Relaxed structures from a DFT study of interstitial Fe at the perfect screw dislocation in Si (Fd-3m)

They can include metastable forms and reference structures, such as a clean host or a free molecule. Learned potentials proposed many of the starting structures, and made any amorphous part.

The defect in the dipole's cell (FeSi576, charge +1, net moment 3 μB), relaxed in r2SCAN:
577
Lattice="20.3435 -18.8596 1.9249 19.8426 18.8596 -1.9245 0 0 15.3992" pbc="T T T"
Si 28.891 9.816 -0.956
Si 13.286 8.964 -0.685
Si 26.656 9.078 -0.733
Si 13.279 6.609 -0.623
Si 24.412 13.009 -0.573
Si 17.762 5.878 -0.46
Si 24.437 5.936 -0.533
Si 19.98 6.686 -0.45
Si 19.973 9.042 -0.491
Si 15.505 9.772 -0.549
Si 22.195 9.845 -0.533
Si 15.505 12.129 -0.515
Si 22.189 12.203 -0.481
Si 17.723 12.933 -0.44
Si 17.789 3.524 -0.321
Si 17.702 15.288 -0.307
Si 19.913 16.104 -0.288
Si 13.568 -0.452 0.049
Si 15.732 0.365 -0.03
Si 39.064 0.386 0.011
Si 19.852 18.456 -0.043
Si 5.596 0.44 0.081
Si 28.788 0.539 0.277
Si 24.643 -3.508 0.382
Si 13.504 -2.811 0.359
Si 5.486 2.785 0.358
Si 34.529 3.472 0.389
Si 26.861 -2.691 0.538
Si 32.31 2.65 0.51
Si 11.319 -3.702 0.644
Si 7.718 3.508 0.608
Si 11.307 -6.021 0.718
Si 7.711 5.882 0.703
Si 29.149 -6.678 0.84
Si 30.017 6.673 0.845
Si 30.022 9.031 0.921
Si 9.055 -6.685 1.044
Si 9.926 9.016 0.975
Si 9.925 6.652 1.052
Si 31.361 -5.904 1.189
Si 27.753 3.691 1.242
Si 27.764 6.01 1.17
Si 12.162 9.76 1.195
Si 25.546 9.851 1.241
Si 31.358 -3.529 1.285
Si 14.409 5.845 1.348
Si 25.545 12.215 1.303
Si 6.763 -2.665 1.379
Si 12.203 2.678 1.351
Si 16.631 6.646 1.441
Si 23.323 6.709 1.407
Si 16.626 9.002 1.393
Si 23.319 9.066 1.376
Si 18.847 9.807 1.434
Si 14.381 12.912 1.398
Si 4.544 -3.487 1.502
Si 33.588 -2.802 1.536
Si 25.564 2.812 1.521
Si 14.424 3.487 1.493
Si 21.103 5.908 1.482
Si 18.839 12.162 1.479
Si 21.057 12.968 1.467
Si 10.284 -0.55 1.603
Si 18.914 2.739 1.638
Si 21.124 3.553 1.61
Si 21.029 15.322 1.608
Si 33.478 -0.457 1.81
Si 25.479 0.458 1.806
Si 23.322 -0.371 1.889
Si 2.198 0.416 1.908
Si 12.403 0.354 1.883
Si 18.983 0.388 1.9
Si 35.702 0.36 1.911
Si 16.778 -0.431 1.953
Si 6.675 -0.34 2.028
Si 19.159 -16.122 2.181
Si 21.37 -15.307 2.202
Si 21.26 -3.543 2.197
Si 16.831 -2.783 2.185
Si 23.458 -2.71 2.212
Si 21.348 -12.952 2.332
Si 19.084 -6.703 2.336
Si 21.301 -5.897 2.343
Si 14.618 -3.589 2.291
Si 35.657 2.704 2.265
Si 4.361 3.573 2.285
Si 16.882 -12.221 2.372
Si 23.566 -12.15 2.408
Si 16.873 -9.863 2.423
Si 23.564 -9.792 2.439
Si 19.095 -9.059 2.379
Si 14.631 -5.944 2.419
Si 14.659 -13.025 2.463
Si 25.787 -6.632 2.508
Si 28.085 -3.523 2.55
Si 10.153 -2.773 2.511
Si 12.414 -9.09 2.622
Si 25.785 -8.988 2.577
Si 12.416 -6.741 2.63
Si 31.158 3.483 2.554
Si 28.029 -5.886 2.709
Si 8.813 2.868 2.655
Si 31.153 5.849 2.694
Si 28.816 0.566 2.792
Si 8.71 0.562 2.931
Si 28.893 9.83 2.901
Si 7.935 -5.867 3.036
Si 11.059 5.849 3.045
Si 32.51 -6.749 3.113
Si 28.909 2.87 3.078
Si 26.663 9.076 3.146
Si 7.946 -3.498 3.155
Si 30.267 -2.769 3.239
Si 11.06 3.483 3.183
Si 13.283 6.635 3.232
Si 26.663 6.719 3.157
Si 13.278 8.997 3.17
Si 24.441 5.936 3.332
Si 15.505 9.781 3.302
Si 22.192 9.839 3.315
Si 15.498 12.137 3.334
Si 24.409 12.999 3.266
Si 17.756 5.87 3.388
Si 19.976 6.678 3.397
Si 19.971 9.034 3.357
Si 22.187 12.196 3.365
Si 17.717 12.941 3.411
Si 34.71 -3.592 3.456
Si 3.395 -2.719 3.484
Si 15.562 2.699 3.474
Si 17.778 3.514 3.525
Si 24.456 3.578 3.455
Si 17.694 15.297 3.544
Si 36.923 -2.785 3.557
Si 22.243 2.777 3.558
Si 19.905 16.108 3.566
Si 26.757 -0.313 3.655
Si 3.242 -0.378 3.822
Si 36.875 -0.432 3.785
Si 15.603 0.357 3.828
Si 22.28 0.427 3.797
Si 39.082 0.384 3.836
Si 19.832 18.458 3.831
Si 13.378 -0.459 3.93
Si 20.095 -0.4 3.856
Si 5.407 0.436 3.899
Si 32.503 0.358 3.856
Si 22.495 -16.094 4.101
Si 18.032 -15.346 4.139
Si 17.949 -3.571 4.127
Si 20.161 -2.751 4.099
Si 30.382 -0.543 4.132
Si 24.59 -3.509 4.177
Si 13.488 -2.803 4.208
Si 26.829 -2.67 4.244
Si 5.473 2.794 4.21
Si 18.006 -12.989 4.276
Si 24.687 -12.933 4.335
Si 20.227 -12.183 4.267
Si 20.218 -9.825 4.307
Si 22.44 -9.024 4.349
Si 15.753 -6.727 4.332
Si 22.43 -6.665 4.294
Si 17.971 -5.926 4.255
Si 34.522 3.488 4.251
Si 13.541 -12.242 4.434
Si 15.757 -9.084 4.364
Si 24.654 -5.867 4.392
Si 32.299 2.681 4.39
Si 26.911 -12.153 4.506
Si 13.538 -9.889 4.5
Si 26.912 -9.799 4.518
Si 11.257 -3.526 4.458
Si 7.658 3.684 4.495
Si 11.265 -5.901 4.554
Si 7.67 6.003 4.569
Si 29.149 -6.688 4.704
Si 30.022 6.653 4.687
Si 29.14 -9.047 4.772
Si 9.932 9.023 4.826
Si 30.02 9.017 4.765
Si 9.05 -6.667 4.903
Si 9.922 6.665 4.897
Si 31.401 -6.025 5.026
Si 27.805 5.89 5.034
Si 31.411 -3.707 5.111
Si 27.825 3.514 5.129
Si 12.16 9.775 5.072
Si 25.531 9.873 5.089
Si 6.773 -2.697 5.199
Si 12.213 2.649 5.228
Si 14.409 5.832 5.195
Si 16.627 9 5.24
Si 23.313 9.069 5.226
Si 25.531 12.227 5.156
Si 4.551 -3.503 5.339
Si 14.432 3.47 5.346
Si 21.096 5.909 5.332
Si 16.631 6.641 5.291
Si 23.313 6.711 5.258
Si 18.849 9.806 5.282
Si 18.843 12.163 5.324
Si 14.384 12.913 5.257
Si 21.063 12.972 5.314
Si 33.596 -2.812 5.389
Si 25.59 2.815 5.397
Si 8.69 0.531 5.452
Si 18.904 2.739 5.483
Si 21.115 3.553 5.461
Si 21.04 15.328 5.452
Si 25.677 0.461 5.614
Si 33.665 -0.453 5.691
Si 6.571 -0.373 5.733
Si 23.435 -0.353 5.736
Si 18.963 0.388 5.729
Si 16.775 -0.434 5.756
Si 2.196 0.414 5.806
Si 35.83 0.361 5.769
Si 12.299 0.323 5.876
Si 19.166 -16.126 6.025
Si 21.378 -15.316 6.048
Si 16.82 -2.784 6.025
Si 14.611 -3.595 6.134
Si 21.253 -3.548 6.077
Si 23.463 -2.717 6.065
Si 35.677 2.702 6.107
Si 4.358 3.573 6.14
Si 21.353 -12.96 6.18
Si 16.884 -12.213 6.225
Si 19.098 -9.054 6.233
Si 19.086 -6.698 6.191
Si 21.312 -5.902 6.203
Fe 25.758 -1.949 6.195
Si 14.661 -13.015 6.324
Si 23.572 -12.158 6.257
Si 16.876 -9.856 6.276
Si 23.563 -9.802 6.289
Si 14.63 -5.949 6.26
Si 12.408 -9.09 6.444
Si 25.791 -9.025 6.419
Si 12.407 -6.733 6.431
Si 25.784 -6.664 6.351
Si 27.997 -3.503 6.435
Si 8.822 2.754 6.361
Si 31.128 3.482 6.436
Si 10.163 -2.883 6.504
Si 27.999 -5.871 6.552
Si 30.368 -0.573 6.65
Si 31.135 5.852 6.555
Si 28.891 9.815 6.744
Si 10.266 -0.578 6.781
Si 7.918 -5.862 6.895
Si 30.249 -2.872 6.943
Si 11.043 5.844 6.887
Si 32.506 -6.729 7.012
Si 7.915 -3.497 7.034
Si 11.029 3.477 7.005
Si 26.654 6.726 6.96
Si 13.285 8.965 7.013
Si 26.656 9.075 6.968
Si 28.918 2.762 7.08
Si 13.279 6.609 7.076
Si 24.412 13.009 7.127
Si 17.762 5.878 7.24
Si 24.438 5.93 7.17
Si 19.973 9.041 7.209
Si 15.504 9.772 7.15
Si 22.194 9.846 7.167
Si 15.505 12.13 7.184
Si 22.189 12.204 7.218
Si 34.712 -3.593 7.31
Si 3.414 -2.72 7.326
Si 15.579 2.707 7.333
Si 24.445 3.574 7.312
Si 19.98 6.684 7.25
Si 17.723 12.934 7.258
Si 36.921 -2.783 7.417
Si 22.235 2.765 7.399
Si 17.789 3.524 7.38
Si 17.703 15.288 7.39
Si 19.913 16.105 7.411
Si 32.4 0.326 7.564
Si 22.281 0.41 7.635
Si 13.568 -0.453 7.748
Si 3.372 -0.377 7.68
Si 20.073 -0.402 7.683
Si 36.874 -0.434 7.684
Si 15.732 0.365 7.67
Si 39.063 0.386 7.71
Si 19.852 18.456 7.656
Si 26.686 -0.388 7.78
Si 5.596 0.441 7.78
Si 22.489 -16.092 7.962
Si 18.043 -15.339 7.984
Si 17.932 -3.568 7.973
Si 20.14 -2.749 7.963
Si 28.802 0.534 7.984
Si 18.014 -12.985 8.123
Si 20.233 -12.18 8.113
Si 17.962 -5.923 8.106
Si 24.688 -3.511 8.113
Si 13.502 -2.812 8.059
Si 5.486 2.785 8.058
Si 34.529 3.471 8.089
Si 24.69 -12.931 8.195
Si 20.224 -9.824 8.156
Si 15.751 -9.083 8.215
Si 22.446 -9.022 8.199
Si 15.743 -6.726 8.183
Si 22.44 -6.665 8.151
Si 24.668 -5.871 8.232
Si 32.31 2.65 8.212
Si 13.526 -12.231 8.288
Si 13.522 -9.866 8.349
Si 11.317 -3.702 8.343
Si 7.718 3.508 8.308
Si 26.905 -12.132 8.405
Si 26.909 -9.781 8.397
Si 11.306 -6.021 8.418
Si 26.919 -2.751 8.351
Si 7.711 5.883 8.403
Si 29.147 -6.671 8.542
Si 30.016 6.671 8.546
Si 29.144 -9.037 8.619
Si 30.022 9.03 8.621
Si 9.054 -6.686 8.744
Si 9.927 9.015 8.672
Si 9.925 6.651 8.75
Si 31.361 -5.9 8.888
Si 27.755 3.688 8.949
Si 27.764 6.007 8.872
Si 12.162 9.76 8.893
Si 25.546 9.85 8.941
Si 31.354 -3.525 8.986
Si 12.203 2.678 9.049
Si 14.409 5.845 9.047
Si 25.545 12.215 9.002
Si 6.762 -2.664 9.079
Si 16.631 6.646 9.14
Si 23.322 6.709 9.106
Si 16.626 9.003 9.092
Si 23.318 9.067 9.074
Si 18.846 9.807 9.133
Si 14.382 12.913 9.096
Si 4.544 -3.487 9.201
Si 33.586 -2.801 9.234
Si 25.572 2.797 9.235
Si 14.423 3.487 9.192
Si 21.104 5.904 9.181
Si 18.839 12.162 9.178
Si 21.056 12.969 9.166
Si 10.284 -0.55 9.301
Si 18.912 2.737 9.338
Si 21.124 3.546 9.314
Si 21.029 15.322 9.307
Si 33.477 -0.457 9.511
Si 23.327 -0.38 9.615
Si 2.198 0.416 9.607
Si 12.402 0.354 9.582
Si 18.983 0.388 9.604
Si 25.487 0.439 9.573
Si 35.702 0.361 9.611
Si 16.777 -0.431 9.653
Si 6.675 -0.339 9.728
Si 19.159 -16.122 9.88
Si 21.37 -15.306 9.901
Si 21.278 -3.543 9.907
Si 16.826 -2.784 9.887
Si 23.487 -2.717 9.943
Si 21.348 -12.952 10.032
Si 19.086 -6.702 10.037
Si 21.306 -5.896 10.049
Si 14.615 -3.59 9.99
Si 35.658 2.704 9.965
Si 4.362 3.573 9.984
Si 16.883 -12.22 10.072
Si 23.566 -12.151 10.108
Si 16.874 -9.862 10.123
Si 23.566 -9.793 10.141
Si 19.096 -9.058 10.08
Si 14.63 -5.944 10.119
Si 14.659 -13.025 10.163
Si 25.79 -6.632 10.214
Si 10.152 -2.773 10.21
Si 12.414 -9.091 10.322
Si 25.785 -8.988 10.277
Si 12.415 -6.742 10.329
Si 31.158 3.484 10.257
Si 28.032 -5.89 10.417
Si 28.087 -3.529 10.374
Si 8.813 2.868 10.355
Si 31.154 5.849 10.395
Si 28.806 0.566 10.512
Si 8.71 0.562 10.631
Si 28.893 9.829 10.6
Si 7.934 -5.867 10.735
Si 11.059 5.849 10.744
Si 32.511 -6.749 10.811
Si 28.911 2.871 10.788
Si 26.663 9.076 10.845
Si 7.945 -3.498 10.854
Si 30.283 -2.77 10.95
Si 11.061 3.483 10.883
Si 13.283 6.635 10.932
Si 26.662 6.718 10.857
Si 13.278 8.997 10.869
Si 24.439 5.934 11.028
Si 15.505 9.781 11.001
Si 22.191 9.84 11.013
Si 15.499 12.137 11.034
Si 24.409 12.999 10.966
Si 17.755 5.871 11.087
Si 19.975 6.678 11.095
Si 19.97 9.034 11.055
Si 22.187 12.197 11.064
Si 17.717 12.941 11.11
Si 34.714 -3.591 11.152
Si 3.395 -2.718 11.184
Si 15.561 2.699 11.173
Si 17.777 3.515 11.224
Si 24.454 3.579 11.157
Si 17.694 15.297 11.244
Si 36.927 -2.785 11.254
Si 22.244 2.77 11.259
Si 19.906 16.108 11.266
Si 26.774 -0.335 11.424
Si 3.241 -0.378 11.522
Si 36.876 -0.432 11.484
Si 15.601 0.357 11.527
Si 22.283 0.42 11.528
Si 39.083 0.385 11.535
Si 19.832 18.458 11.531
Si 13.377 -0.459 11.629
Si 20.096 -0.402 11.557
Si 5.406 0.436 11.599
Si 32.505 0.36 11.558
Si 22.495 -16.094 11.8
Si 18.033 -15.345 11.839
Si 17.95 -3.571 11.823
Si 20.162 -2.753 11.802
Si 30.387 -0.544 11.84
Si 24.634 -3.491 11.932
Si 13.486 -2.803 11.907
Si 5.473 2.794 11.91
Si 18.007 -12.989 11.976
Si 24.688 -12.933 12.035
Si 20.228 -12.181 11.967
Si 20.22 -9.824 12.007
Si 22.442 -9.02 12.05
Si 15.754 -6.727 12.031
Si 22.436 -6.661 11.998
Si 17.972 -5.925 11.955
Si 34.523 3.489 11.951
Si 13.541 -12.242 12.134
Si 15.757 -9.084 12.063
Si 24.658 -5.852 12.092
Si 26.847 -2.658 12.084
Si 32.302 2.683 12.091
Si 26.91 -12.152 12.206
Si 13.539 -9.888 12.2
Si 26.912 -9.797 12.22
Si 11.255 -3.526 12.157
Si 7.657 3.684 12.194
Si 11.265 -5.901 12.254
Si 7.67 6.003 12.269
Si 29.156 -6.697 12.408
Si 30.021 6.654 12.387
Si 29.143 -9.054 12.472
Si 9.933 9.019 12.527
Si 30.02 9.017 12.464
Si 9.05 -6.667 12.602
Si 9.923 6.662 12.597
Si 31.406 -6.026 12.725
Si 27.805 5.89 12.734
Si 31.431 -3.708 12.814
Si 27.812 3.516 12.831
Si 12.161 9.774 12.773
Si 25.531 9.874 12.788
Si 6.772 -2.697 12.899
Si 12.213 2.649 12.927
Si 14.409 5.833 12.895
Si 16.627 9.001 12.94
Si 23.312 9.07 12.924
Si 25.531 12.227 12.855
Si 4.551 -3.503 13.039
Si 14.432 3.47 13.046
Si 21.095 5.911 13.029
Si 16.631 6.642 12.99
Si 23.312 6.714 12.954
Si 18.849 9.806 12.981
Si 18.843 12.163 13.023
Si 14.386 12.912 12.957
Si 21.063 12.971 13.014
Si 33.61 -2.811 13.088
Si 25.581 2.792 13.082
Si 8.69 0.531 13.152
Si 18.903 2.739 13.182
Si 21.113 3.557 13.157
Si 21.039 15.328 13.152
Si 33.668 -0.452 13.392
Si 6.571 -0.373 13.432
Si 18.959 0.387 13.426
Si 25.687 0.449 13.361
Si 16.772 -0.434 13.455
Si 23.463 -0.372 13.45
Si 2.196 0.414 13.506
Si 35.833 0.362 13.469
Si 12.299 0.324 13.576
Si 19.166 -16.125 13.725
Si 21.378 -15.315 13.747
Si 16.82 -2.784 13.721
Si 14.611 -3.595 13.832
Si 21.286 -3.531 13.76
Si 23.501 -2.714 13.801
Si 35.678 2.702 13.806
Si 4.358 3.573 13.84
Si 21.354 -12.959 13.88
Si 16.884 -12.212 13.925
Si 19.099 -9.052 13.932
Si 19.091 -6.696 13.89
Si 21.31 -5.887 13.899
Si 14.662 -13.014 14.024
Si 23.573 -12.157 13.957
Si 16.877 -9.855 13.975
Si 23.565 -9.8 13.988
Si 14.63 -5.949 13.959
Si 12.408 -9.089 14.143
Si 25.791 -9.018 14.12
Si 12.407 -6.732 14.131
Si 25.786 -6.656 14.055
Si 28.014 -3.504 14.115
Si 8.822 2.754 14.061
Si 31.128 3.485 14.134
Si 28.01 -5.871 14.25
Si 10.163 -2.883 14.204
Si 31.137 5.854 14.253
Si 30.366 -0.576 14.358
Si 10.266 -0.577 14.481
Si 7.918 -5.862 14.594
Si 30.26 -2.882 14.639
Si 11.043 5.844 14.588
Si 32.508 -6.731 14.712
Si 7.916 -3.497 14.734
Si 11.029 3.477 14.706
Si 26.653 6.73 14.658
Si 28.919 2.764 14.774
Si 34.717 -3.594 15.012
Si 3.414 -2.72 15.026
Si 15.579 2.707 15.033
Si 24.444 3.583 14.993
Si 36.924 -2.783 15.118
Si 22.233 2.775 15.095
Si 32.399 0.326 15.263
Si 22.274 0.422 15.313
Si 3.371 -0.377 15.38
Si 20.071 -0.401 15.378
Si 26.67 -0.366 15.4
Si 36.875 -0.433 15.384
Si 20.141 -2.751 15.64
Si 22.489 -16.092 15.661
Si 18.044 -15.339 15.684
Si 17.933 -3.566 15.667
Si 18.014 -12.985 15.823
Si 20.232 -12.18 15.812
Si 22.435 -6.666 15.845
Si 17.962 -5.922 15.803
Si 24.689 -12.931 15.894
Si 20.222 -9.825 15.855
Si 15.751 -9.082 15.914
Si 22.443 -9.022 15.897
Si 15.743 -6.726 15.882
Si 24.657 -5.865 15.936
Si 13.527 -12.229 15.987
Si 13.523 -9.865 16.048
Si 26.904 -12.131 16.105
Si 26.908 -9.78 16.095
Si 29.145 -9.041 16.319
